Relaxed point defects in La4InSb2 (I-42d)

Each is one defect in a periodic cell, named by the atoms that it adds and removes. Nearby atoms may have rearranged, and its site needn't be the most stable one. Unless it was free, the lattice is the bulk crystal's, which may come from another functional.

One La vacancy (In8La31Sb16), relaxed in r2SCAN+rVV10:
55
Lattice="-9.6948 9.6948 0 9.6948 9.6948 0 0 -9.6948 -9.8031" pbc="T T T"
In 0.006 -0.023 -9.788
La -6.615 -0.673 -9.261
La 3.106 -0.698 -9.277
La -3.094 0.676 -9.286
La 6.587 0.672 -9.301
Sb -5.929 2.441 -8.702
Sb -3.621 -2.416 -8.593
Sb 6.083 -2.415 -8.593
Sb 3.634 2.409 -8.598
La 3.152 -4.166 -7.875
La -3.106 4.178 -7.905
La 6.592 4.191 -7.879
La 3.126 5.507 -7.878
In 0.027 -4.821 -7.317
In -0.005 4.921 -7.306
La -0.649 -1.726 -6.804
La 0.616 1.786 -6.775
La -0.547 8.237 -6.825
Sb 7.263 1.218 -6.161
Sb 2.454 -1.183 -6.128
Sb -2.533 1.236 -6.11
Sb 2.525 8.373 -6.112
La -5.865 1.786 -5.587
La 4.154 1.748 -5.462
La -4.112 7.942 -5.455
La 5.586 7.962 -5.434
In -4.853 4.822 -4.917
In 4.887 4.837 -4.901
La 8.026 4.104 -4.452
La -1.751 4.184 -4.354
La -7.943 5.518 -4.351
La 1.77 5.522 -4.355
Sb 8.51 7.237 -3.673
Sb -1.173 7.287 -3.7
Sb 1.179 2.429 -3.6
Sb 1.188 12.113 -3.624
La 1.758 -0.699 -2.988
La -1.747 0.662 -2.979
La 1.737 9.007 -2.97
La -1.754 10.393 -3.006
In -4.835 9.676 -2.474
In 4.833 9.672 -2.483
La 4.18 3.099 -1.986
La 4.171 12.77 -1.959
La -4.152 6.584 -1.924
La 5.558 6.578 -1.938
Sb -2.407 13.337 -1.262
Sb -2.4 3.621 -1.207
Sb 2.451 6.019 -1.215
Sb 2.453 15.726 -1.214
La -0.641 6.538 -0.519
La 0.676 12.774 -0.494
La -0.657 16.225 -0.514
La 0.688 2.995 -0.307
In -0.021 -0.105 -0.141

One In vacancy (In7La32Sb16, net moment 6.5 μB), relaxed in r2SCAN+rVV10:
55
Lattice="-9.6948 9.6948 0 9.6948 9.6948 0 0 -9.6948 -9.8031" pbc="T T T"
La -6.708 -0.699 -9.326
La 3.137 -0.667 -9.288
La -3.137 0.667 -9.288
La 6.708 0.699 -9.326
Sb -3.689 -2.427 -8.587
Sb 6.081 -2.386 -8.566
Sb -6.081 2.386 -8.566
Sb 3.689 2.427 -8.587
La 3.127 -4.18 -7.885
La 6.613 4.143 -7.891
La -3.127 4.18 -7.885
La 3.082 5.552 -7.891
In 0.021 -4.839 -7.355
In -0.021 4.839 -7.355
La -0.7 -1.734 -6.834
La 0.7 1.734 -6.834
La -0.706 7.912 -6.75
La 0.706 11.477 -6.75
Sb 2.425 -1.204 -6.157
Sb -2.425 1.204 -6.157
Sb 2.389 8.512 -6.139
Sb -2.389 10.878 -6.139
La -5.527 1.729 -5.417
La 4.196 1.737 -5.448
La -4.168 7.966 -5.417
La 5.498 7.958 -5.448
In -4.847 4.847 -4.902
In 4.847 4.847 -4.902
La -1.729 4.168 -4.386
La 7.958 4.196 -4.355
La -7.966 5.527 -4.386
La 1.737 5.498 -4.355
Sb -1.183 -2.389 -3.664
Sb 1.183 2.389 -3.664
Sb -1.204 7.27 -3.646
Sb 1.204 12.12 -3.646
La 1.782 -0.706 -3.054
La -1.782 0.706 -3.054
La 1.734 8.994 -2.969
La -1.734 10.395 -2.969
In -4.839 9.673 -2.448
In 4.839 9.716 -2.448
La 4.143 3.082 -1.912
La -4.18 6.568 -1.918
La 5.552 6.613 -1.912
La 4.18 12.822 -1.918
Sb -2.386 3.614 -1.237
Sb 2.427 6.006 -1.216
Sb -2.427 13.384 -1.216
Sb 2.386 15.776 -1.237
La 0.699 2.987 -0.477
La -0.667 6.558 -0.515
La 0.667 12.832 -0.515
La -0.699 16.403 -0.477
In 0 9.695 0

One Sb vacancy (In8La32Sb15, net moment 4.9 μB), relaxed in r2SCAN+rVV10:
55
Lattice="-9.6948 9.6948 0 9.6948 9.6948 0 0 -9.6948 -9.8031" pbc="T T T"
In -9.65 0.041 -9.785
La 3.108 -0.708 -9.258
La -6.488 -0.539 -9.253
La -3.054 0.664 -9.288
La 6.594 0.688 -9.29
Sb -3.631 -2.436 -8.59
Sb 3.651 2.424 -8.578
Sb -3.631 7.283 -8.565
La 3.206 -4.308 -7.903
La -3.054 4.183 -7.867
La 6.594 4.159 -7.865
La 3.108 5.555 -7.897
In 0.044 -4.888 -7.37
In 0.014 4.851 -7.349
La -0.668 -1.77 -6.819
La 0.676 1.719 -6.835
La -0.682 7.962 -6.814
La 0.609 11.383 -6.79
Sb 2.426 -1.235 -6.122
Sb -2.437 1.211 -6.136
Sb 7.234 1.197 -6.116
Sb 2.416 8.491 -6.144
La -5.572 1.727 -5.491
La 5.518 7.985 -5.456
La 4.144 1.767 -5.399
La -4.178 7.949 -5.421
In -4.85 4.819 -4.935
In 4.84 4.861 -4.868
La -1.744 4.164 -4.386
La 7.946 4.167 -4.354
La -7.958 5.508 -4.398
La 1.728 5.531 -4.36
Sb -1.205 -2.424 -3.676
Sb 1.188 2.431 -3.685
Sb -1.218 7.271 -3.676
Sb 1.188 12.111 -3.668
La 1.737 -0.661 -2.954
La -1.749 0.68 -2.998
La 1.728 9.011 -2.992
La -1.744 10.379 -2.966
In 4.84 9.681 -2.484
In -4.85 9.723 -2.418
La 4.144 12.775 -1.953
La 4.123 3.121 -1.861
La -4.178 6.594 -1.932
La 5.518 6.558 -1.897
Sb -2.461 3.65 -1.236
Sb -7.268 6.082 -1.23
Sb 2.416 6.051 -1.208
Sb -2.437 13.331 -1.217
La 0.609 3.16 -0.562
La -0.682 6.581 -0.538
La 0.676 12.823 -0.517
La -0.668 16.313 -0.533
In 0.014 9.691 -0.003
